Relaxed surfaces of Cu3Ir2 (P-3m1)

Miller indices refer to the conventional cell with roughly a = 2.7 Å, c = 20.9 Å. A slab's termination, or an adsorbate's site, needn't be the most stable one. Unless it was free, the lattice is the bulk crystal's, which may come from another functional.

A (0001) slab (6 Cu and 4 Ir atoms), relaxed in r2SCAN:
10
Lattice="2.6677 0 0 -1.3338 2.3103 0 0 0 33.2355" pbc="T T F"
Cu 0 1.54 7.209
Cu 1.334 0.77 9.16
Cu 0 1.54 11.135
Ir 0 0 13.273
Ir 1.334 0.77 15.497
Ir 0 1.54 17.738
Ir 0 0 19.962
Cu 1.334 0.77 22.101
Cu 0 1.54 24.075
Cu 1.334 0.77 26.026

A (0001) slab with O added as an adsorbate (42 Cu, 28 Ir and 1 O atoms), relaxed in r2SCAN with the first 35 atoms held:
71
Lattice="-1.3338 6.9308 0 -6.6692 2.3103 0 0 0 33.2355" pbc="T T F"
Cu -2.668 1.54 5.959
Cu -6.669 3.85 5.959
Cu -4.001 3.85 5.959
Cu -1.334 3.85 5.959
Cu -5.335 6.161 5.959
Cu -2.668 6.161 5.959
Cu -6.669 8.471 5.959
Cu -1.334 0.77 7.91
Cu -5.335 3.08 7.91
Cu -2.668 3.08 7.91
Cu -6.669 5.391 7.91
Cu -4.001 5.391 7.91
Cu -1.334 5.391 7.91
Cu -5.335 7.701 7.91
Cu -2.668 1.54 9.885
Cu -6.669 3.85 9.885
Cu -4.001 3.85 9.885
Cu -1.334 3.85 9.885
Cu -5.335 6.161 9.885
Cu -2.668 6.161 9.885
Cu -6.669 8.471 9.885
Ir 0 0 12.023
Ir -4.001 2.31 12.023
Ir -1.334 2.31 12.023
Ir -5.335 4.621 12.023
Ir -2.668 4.621 12.023
Ir -6.669 6.931 12.023
Ir -4.001 6.931 12.023
Ir -1.334 0.77 14.247
Ir -5.335 3.08 14.247
Ir -2.668 3.08 14.247
Ir -6.669 5.391 14.247
Ir -4.001 5.391 14.247
Ir -1.334 5.391 14.247
Ir -5.335 7.701 14.247
Ir -2.668 1.541 16.488
Ir -1.334 3.85 16.488
Ir -6.668 3.85 16.488
Ir -4 3.85 16.488
Ir -5.335 6.161 16.49
Ir -2.668 6.161 16.488
Ir -6.67 8.47 16.488
Ir 0 0 18.706
Ir -4.001 2.31 18.709
Ir -1.333 2.311 18.709
Ir -5.337 4.62 18.708
Ir -2.668 4.621 18.709
Ir -6.669 6.932 18.708
Ir -4.001 6.93 18.708
Cu -1.333 0.769 20.848
Cu -5.336 3.08 20.848
Cu -6.673 5.39 20.847
Cu -3.999 5.388 20.847
Cu -1.334 5.392 20.848
Cu -5.334 7.705 20.847
Cu -2.668 3.08 20.852
Cu -2.644 1.523 22.827
Cu -6.674 3.84 22.821
Cu -4.028 3.838 22.827
Cu -1.331 3.88 22.827
Cu -5.335 6.161 22.805
Cu -2.656 6.161 22.821
Cu -6.675 8.481 22.821
Cu -2.668 3.08 24.74
Cu -6.672 5.436 24.744
Cu -4.04 5.365 24.744
Cu -5.294 7.68 24.744
Cu -1.425 0.813 24.865
Cu -5.253 3.138 24.865
Cu -1.325 5.291 24.865
O 0 0 25.763

A (0001) slab with O added as an adsorbate (42 Cu, 28 Ir and 1 O atoms), relaxed in r2SCAN with the first 35 atoms held:
71
Lattice="-1.3338 6.9308 0 -6.6692 2.3103 0 0 0 33.2355" pbc="T T F"
Cu -2.668 1.54 5.959
Cu -6.669 3.85 5.959
Cu -4.001 3.85 5.959
Cu -1.334 3.85 5.959
Cu -5.335 6.161 5.959
Cu -2.668 6.161 5.959
Cu -6.669 8.471 5.959
Cu -1.334 0.77 7.91
Cu -5.335 3.08 7.91
Cu -2.668 3.08 7.91
Cu -6.669 5.391 7.91
Cu -4.001 5.391 7.91
Cu -1.334 5.391 7.91
Cu -5.335 7.701 7.91
Cu -2.668 1.54 9.885
Cu -6.669 3.85 9.885
Cu -4.001 3.85 9.885
Cu -1.334 3.85 9.885
Cu -5.335 6.161 9.885
Cu -2.668 6.161 9.885
Cu -6.669 8.471 9.885
Ir 0 0 12.023
Ir -4.001 2.31 12.023
Ir -1.334 2.31 12.023
Ir -5.335 4.621 12.023
Ir -2.668 4.621 12.023
Ir -6.669 6.931 12.023
Ir -4.001 6.931 12.023
Ir -1.334 0.77 14.247
Ir -5.335 3.08 14.247
Ir -2.668 3.08 14.247
Ir -6.669 5.391 14.247
Ir -4.001 5.391 14.247
Ir -1.334 5.391 14.247
Ir -5.335 7.701 14.247
Ir -2.668 1.54 16.483
Ir -6.669 3.851 16.488
Ir -4.002 3.85 16.488
Ir -1.334 3.851 16.491
Ir -5.335 6.16 16.488
Ir -2.667 6.161 16.491
Ir -6.669 8.471 16.491
Ir 0 0.001 18.716
Ir -4 2.31 18.703
Ir -1.335 2.309 18.703
Ir -5.335 4.621 18.705
Ir -2.668 4.62 18.716
Ir -6.668 6.931 18.716
Ir -4.002 6.932 18.703
Cu -1.338 0.768 20.847
Cu -5.326 3.081 20.849
Cu -2.664 3.078 20.847
Cu -6.674 5.383 20.849
Cu -4.006 5.399 20.849
Cu -1.334 5.391 20.845
Cu -5.335 7.706 20.847
Cu -2.668 1.54 22.823
Cu -6.687 3.83 22.819
Cu -3.975 3.845 22.819
Cu -1.355 3.837 22.824
Cu -5.344 6.186 22.819
Cu -2.669 6.186 22.824
Cu -6.647 8.459 22.824
Cu -5.377 3.107 24.745
Cu -4.003 5.341 24.745
Cu -6.625 5.414 24.745
Cu -1.334 5.391 24.738
Cu -1.23 0.708 24.883
Cu -2.666 3.201 24.883
Cu -5.441 7.642 24.883
O -2.668 1.54 25.742

A (0001) slab with CO added as an adsorbate (1 C, 42 Cu, 28 Ir and 1 O atoms), relaxed in r2SCAN with the first 35 atoms held:
72
Lattice="-1.3338 6.9308 0 -6.6692 2.3103 0 0 0 33.2355" pbc="T T F"
Cu -2.668 1.54 5.959
Cu -6.669 3.85 5.959
Cu -4.001 3.85 5.959
Cu -1.334 3.85 5.959
Cu -5.335 6.161 5.959
Cu -2.668 6.161 5.959
Cu -6.669 8.471 5.959
Cu -1.334 0.77 7.91
Cu -5.335 3.08 7.91
Cu -2.668 3.08 7.91
Cu -6.669 5.391 7.91
Cu -4.001 5.391 7.91
Cu -1.334 5.391 7.91
Cu -5.335 7.701 7.91
Cu -2.668 1.54 9.885
Cu -6.669 3.85 9.885
Cu -4.001 3.85 9.885
Cu -1.334 3.85 9.885
Cu -5.335 6.161 9.885
Cu -2.668 6.161 9.885
Cu -6.669 8.471 9.885
Ir 0 0 12.023
Ir -4.001 2.31 12.023
Ir -1.334 2.31 12.023
Ir -5.335 4.621 12.023
Ir -2.668 4.621 12.023
Ir -6.669 6.931 12.023
Ir -4.001 6.931 12.023
Ir -1.334 0.77 14.247
Ir -5.335 3.08 14.247
Ir -2.668 3.08 14.247
Ir -6.669 5.391 14.247
Ir -4.001 5.391 14.247
Ir -1.334 5.391 14.247
Ir -5.335 7.701 14.247
Ir -2.668 1.539 16.488
Ir -6.67 3.85 16.486
Ir -4.002 3.851 16.488
Ir -1.333 3.85 16.488
Ir -5.335 6.161 16.488
Ir -2.666 6.16 16.486
Ir -6.669 8.472 16.486
Ir 0 0 18.704
Ir -4.001 2.311 18.707
Ir -1.335 2.31 18.707
Ir -5.336 4.621 18.709
Ir -2.667 4.62 18.707
Ir -6.669 6.931 18.709
Ir -4.002 6.93 18.709
Cu -1.331 0.768 20.84
Cu -5.339 3.078 20.84
Cu -6.681 5.4 20.846
Cu -4.005 5.376 20.846
Cu -1.335 5.394 20.84
Cu -5.322 7.705 20.847
Cu -2.668 3.08 20.861
Cu -2.616 1.525 22.84
Cu -4.042 3.811 22.84
Cu -6.669 3.854 22.814
Cu -1.349 3.902 22.84
Cu -5.337 6.16 22.809
Cu -2.673 6.159 22.814
Cu -6.668 8.467 22.814
Cu -1.33 0.756 24.849
Cu -5.351 3.081 24.847
Cu -2.67 3.079 24.775
Cu -6.685 5.425 24.757
Cu -4.026 5.36 24.757
Cu -1.327 5.4 24.848
Cu -5.299 7.695 24.757
C -1.338 6.927 26.204
O -8.001 9.239 27.371

A (0001) slab with CO added as an adsorbate (1 C, 42 Cu, 28 Ir and 1 O atoms), relaxed in r2SCAN with the first 35 atoms held:
72
Lattice="-1.3338 6.9308 0 -6.6692 2.3103 0 0 0 33.2355" pbc="T T F"
Cu -2.668 1.54 5.959
Cu -6.669 3.85 5.959
Cu -4.001 3.85 5.959
Cu -1.334 3.85 5.959
Cu -5.335 6.161 5.959
Cu -2.668 6.161 5.959
Cu -6.669 8.471 5.959
Cu -1.334 0.77 7.91
Cu -5.335 3.08 7.91
Cu -2.668 3.08 7.91
Cu -6.669 5.391 7.91
Cu -4.001 5.391 7.91
Cu -1.334 5.391 7.91
Cu -5.335 7.701 7.91
Cu -2.668 1.54 9.885
Cu -6.669 3.85 9.885
Cu -4.001 3.85 9.885
Cu -1.334 3.85 9.885
Cu -5.335 6.161 9.885
Cu -2.668 6.161 9.885
Cu -6.669 8.471 9.885
Ir 0 0 12.023
Ir -4.001 2.31 12.023
Ir -1.334 2.31 12.023
Ir -5.335 4.621 12.023
Ir -2.668 4.621 12.023
Ir -6.669 6.931 12.023
Ir -4.001 6.931 12.023
Ir -1.334 0.77 14.247
Ir -5.335 3.08 14.247
Ir -2.668 3.08 14.247
Ir -6.669 5.391 14.247
Ir -4.001 5.391 14.247
Ir -1.334 5.391 14.247
Ir -5.335 7.701 14.247
Ir -2.667 1.54 16.486
Ir -6.668 3.85 16.487
Ir -4.002 3.85 16.487
Ir -1.334 3.851 16.489
Ir -5.335 6.161 16.486
Ir -2.668 6.16 16.486
Ir -6.669 8.472 16.487
Ir -0.001 0.001 18.704
Ir -4.002 2.309 18.704
Ir -1.335 2.311 18.708
Ir -5.334 4.621 18.704
Ir -2.666 4.622 18.708
Ir -6.669 6.929 18.709
Ir -4.001 6.931 18.717
Cu -5.334 3.081 20.836
Cu -2.678 3.086 20.845
Cu -6.667 5.378 20.846
Cu -3.995 5.383 20.849
Cu -1.323 5.4 20.846
Cu -1.327 0.781 20.851
Cu -5.346 7.702 20.85
Cu -2.677 1.549 22.814
Cu -4.032 3.834 22.848
Cu -1.333 3.853 22.801
Cu -5.336 6.149 22.814
Cu -2.655 6.168 22.814
Cu -6.631 3.831 22.852
Cu -6.667 8.514 22.851
Cu -1.358 0.772 24.763
Cu -2.631 3.078 24.761
Cu -6.682 5.422 24.763
Cu -3.985 5.42 24.762
Cu -1.351 5.369 24.762
Cu -5.32 7.676 24.763
Cu -5.335 3.082 24.912
C -5.238 3.113 26.745
O -5.164 3.136 27.882
